Relaxed structures: Pnma Co2Si(001) on Fm-3m ZrC(100)

4 cells of Co2Si(001) on 6 of ZrC(100), with [100] along [001]; the film is strained by −1.9% and −3.6% in the plane and +2.6% along its normal. The learned potential PET-MAD placed the film on the substrate, for up to three pairs of terminations. DFT then relaxed up to 6 Å on each side of the interface, with the rest of the substrate held and the rest of the film rigid, and the same atoms of each slab alone.

The interface (30 C, 64 Co, 32 Si and 30 Zr atoms), relaxed in r2SCAN+rVV10:
156
Lattice="3.3272 3.3272 0 -9.9815 9.9815 0 0 0 38.4" pbc="T T F"
C 1.662 1.66 6.938
C -1.665 4.987 6.938
C 1.662 4.987 6.938
C -4.992 8.315 6.938
C -1.665 8.315 6.938
C -4.992 11.642 6.938
Zr -0.003 3.326 7.013
Zr 3.324 3.326 7.013
Zr -3.33 6.654 7.013
Zr -0.003 6.654 7.013
Zr -6.657 9.981 7.013
Zr -3.33 9.981 7.013
Zr -1.665 1.665 9.306
Zr 1.662 1.665 9.306
C -0.003 3.325 9.268
C 3.324 3.325 9.268
Zr -4.992 4.992 9.306
Zr -1.665 4.992 9.306
C -3.33 6.652 9.268
C -0.003 6.652 9.268
Zr -8.319 8.319 9.306
Zr -4.992 8.319 9.306
C -6.657 9.98 9.268
C -3.33 9.98 9.268
Zr 0 0 11.627
C -1.664 1.664 11.627
C 1.664 1.664 11.627
Zr -3.327 3.327 11.627
Zr 0 3.327 11.627
C -4.991 4.991 11.627
C -1.664 4.991 11.627
Zr -6.654 6.654 11.627
Zr -3.327 6.654 11.627
C -8.318 8.318 11.627
C -4.991 8.318 11.627
Zr -6.654 9.982 11.627
Zr -4.993 4.993 13.946
Zr -1.665 1.671 13.976
Zr 1.66 1.661 13.978
C -3.321 3.324 13.967
C -0.01 3.343 14.001
Zr -1.667 4.998 13.96
C -6.663 6.666 13.979
C -3.326 6.658 13.966
Zr -8.312 8.315 13.973
Zr -4.988 8.319 13.966
C -6.649 9.98 14.001
C -6.657 13.301 13.998
Zr 3.306 3.306 16.248
Zr -3.358 3.362 16.229
C -4.979 4.998 16.178
Zr -6.624 6.626 16.238
C 1.617 1.675 16.255
Zr -0.035 3.383 16.285
C -1.673 5.014 16.318
Zr -3.329 6.652 16.279
C -4.968 8.311 16.301
Zr -6.646 9.965 16.321
C -1.652 1.667 16.365
C -8.304 8.342 16.374
Co 1.213 1.907 18.028
Co -4.699 8.051 18.144
Co -1.816 5.18 18.185
Si -1.129 1.426 18.294
Si -8.37 8.541 18.325
Co -6.853 10.326 18.726
Si -3.499 3.687 18.844
Si -5.941 6.189 18.8
Co 0.304 4.851 19.444
Co -7.097 12.6 19.413
Co -2.301 7.397 19.479
Co -4.723 9.965 19.598
Co -1.401 3.247 19.802
Co -3.899 5.742 19.789
Co -6.441 8.271 19.893
Co -8.8 10.737 19.986
Si 0.685 2.82 20.562
Si -1.841 5.297 20.646
Si -4.359 7.8 20.624
Si -6.843 10.257 20.934
Co -1.063 1.117 20.963
Co -5.25 11.868 21.042
Co -6.043 6.051 21.061
Co -0.269 6.908 21.059
Co -0.138 4.504 21.901
Co -2.643 6.998 21.924
Co -7.646 12.053 21.926
Co -5.077 9.472 21.972
Si -1.867 2.779 22.222
Si -6.85 7.779 22.242
Si -4.353 5.274 22.26
Si -9.374 10.273 22.264
Co 0.168 2.342 23.041
Co -2.313 4.812 23.052
Co -4.811 7.312 23.064
Co -7.324 9.812 23.103
Co 1.837 4.003 23.446
Co -0.661 6.479 23.469
Co -3.148 8.98 23.483
Co -5.655 11.478 23.458
Si -0.209 4.44 24.283
Si -2.705 6.936 24.283
Si -5.2 9.431 24.283
Si -7.695 11.927 24.283
Co -1.804 2.848 24.598
Co -4.3 5.343 24.598
Co -6.795 7.838 24.598
Co -9.291 10.334 24.598
Co 0.594 2.747 25.512
Co -1.901 5.242 25.512
Co -4.396 7.737 25.512
Co -6.892 10.233 25.512
Si -0.999 1.155 25.829
Si -3.494 3.65 25.829
Si -5.99 6.145 25.829
Si -8.485 8.641 25.829
Co 0.291 4.94 26.625
Co -2.204 7.435 26.625
Co -4.7 9.931 26.625
Co -7.195 12.426 26.625
Co -1.371 3.279 27.019
Co -3.867 5.774 27.019
Co -6.362 8.269 27.019
Co -8.858 10.765 27.019
Si 0.65 2.805 27.853
Si -1.845 5.3 27.853
Si -4.341 7.796 27.853
Si -6.836 10.291 27.853
Co 2.246 4.402 28.161
Co -0.249 6.898 28.161
Co -2.745 9.393 28.161
Co -5.24 11.889 28.161
Co -0.135 4.516 29.032
Co -2.631 7.011 29.032
Co -5.126 9.507 29.032
Co -7.621 12.002 29.032
Si -1.832 2.818 29.312
Si -4.328 5.314 29.312
Si -6.823 7.809 29.312
Si -9.318 10.304 29.312
Co 0.189 2.345 30.238
Co -2.307 4.84 30.238
Co -4.802 7.336 30.238
Co -7.297 9.831 30.238
Co 1.841 3.996 30.557
Co -0.655 6.491 30.557
Co -3.15 8.987 30.557
Co -5.645 11.482 30.557
Si -0.263 4.389 31.391
Si -2.758 6.884 31.391
Si -5.254 9.38 31.391
Si -7.749 11.875 31.391
Co -1.884 2.767 31.554
Co -4.379 5.262 31.554
Co -6.874 7.757 31.554
Co -9.37 10.253 31.554

The strained slab of Pnma Co2Si(001) alone (64 Co and 32 Si atoms), relaxed in r2SCAN+rVV10:
96
Lattice="3.3272 3.3272 0 -9.9815 9.9815 0 0 0 26.88" pbc="T T F"
Co 0.634 2.809 6.884
Co -1.862 5.304 6.884
Co -4.357 7.799 6.884
Co -6.852 10.295 6.884
Si -0.992 1.183 7.047
Si -3.487 3.679 7.047
Si -5.983 6.174 7.047
Si -8.478 8.669 7.047
Co 0.259 4.93 7.918
Co -2.236 7.425 7.918
Co -4.731 9.921 7.918
Co -7.227 12.416 7.918
Co -1.427 3.243 8.179
Co -3.923 5.738 8.179
Co -6.418 8.233 8.179
Co -8.914 10.729 8.179
Si 0.616 2.791 9.129
Si -1.879 5.287 9.129
Si -4.375 7.782 9.129
Si -6.87 10.277 9.129
Co -1.085 1.09 9.424
Co -3.58 3.586 9.424
Co -6.075 6.081 9.424
Co -8.571 8.577 9.424
Co -0.129 4.542 10.326
Co -2.624 7.037 10.326
Co -5.12 9.532 10.326
Co -7.615 12.028 10.326
Si -1.861 2.81 10.613
Si -4.356 5.305 10.613
Si -6.851 7.801 10.613
Si -9.347 10.296 10.613
Co 0.171 2.345 11.45
Co -2.325 4.841 11.45
Co -4.82 7.336 11.45
Co -7.316 9.832 11.45
Co 1.838 4.013 11.855
Co -0.658 6.508 11.855
Co -3.153 9.003 11.855
Co -5.649 11.499 11.855
Si -0.213 4.456 12.668
Si -2.709 6.952 12.668
Si -5.204 9.447 12.668
Si -7.699 11.942 12.668
Co -1.809 2.863 12.983
Co -4.304 5.359 12.983
Co -6.799 7.854 12.983
Co -9.295 10.35 12.983
Co 0.59 2.762 13.897
Co -1.905 5.258 13.897
Co -4.401 7.753 13.897
Co -6.896 10.248 13.897
Si -1.003 1.17 14.214
Si -3.498 3.666 14.214
Si -5.994 6.161 14.214
Si -8.489 8.656 14.214
Co 0.287 4.956 15.01
Co -2.208 7.451 15.01
Co -4.704 9.946 15.01
Co -7.199 12.442 15.01
Co -1.376 3.294 15.404
Co -3.871 5.79 15.404
Co -6.366 8.285 15.404
Co -8.862 10.78 15.404
Si 0.646 2.821 16.238
Si -1.849 5.316 16.238
Si -4.345 7.811 16.238
Si -6.84 10.307 16.238
Co -1.085 1.091 16.546
Co -3.58 3.586 16.546
Co -6.076 6.082 16.546
Co -8.571 8.577 16.546
Co -0.139 4.532 17.416
Co -2.635 7.027 17.416
Co -5.13 9.523 17.416
Co -7.626 12.018 17.416
Si -1.836 2.834 17.697
Si -4.332 5.33 17.697
Si -6.827 7.825 17.697
Si -9.323 10.32 17.697
Co 0.185 2.361 18.623
Co -2.311 4.856 18.623
Co -4.806 7.351 18.623
Co -7.301 9.847 18.623
Co 1.837 4.012 18.942
Co -0.659 6.507 18.942
Co -3.154 9.002 18.942
Co -5.65 11.498 18.942
Si -0.267 4.405 19.776
Si -2.763 6.9 19.776
Si -5.258 9.395 19.776
Si -7.753 11.891 19.776
Co -1.888 2.782 19.939
Co -4.383 5.278 19.939
Co -6.879 7.773 19.939
Co -9.374 10.268 19.939
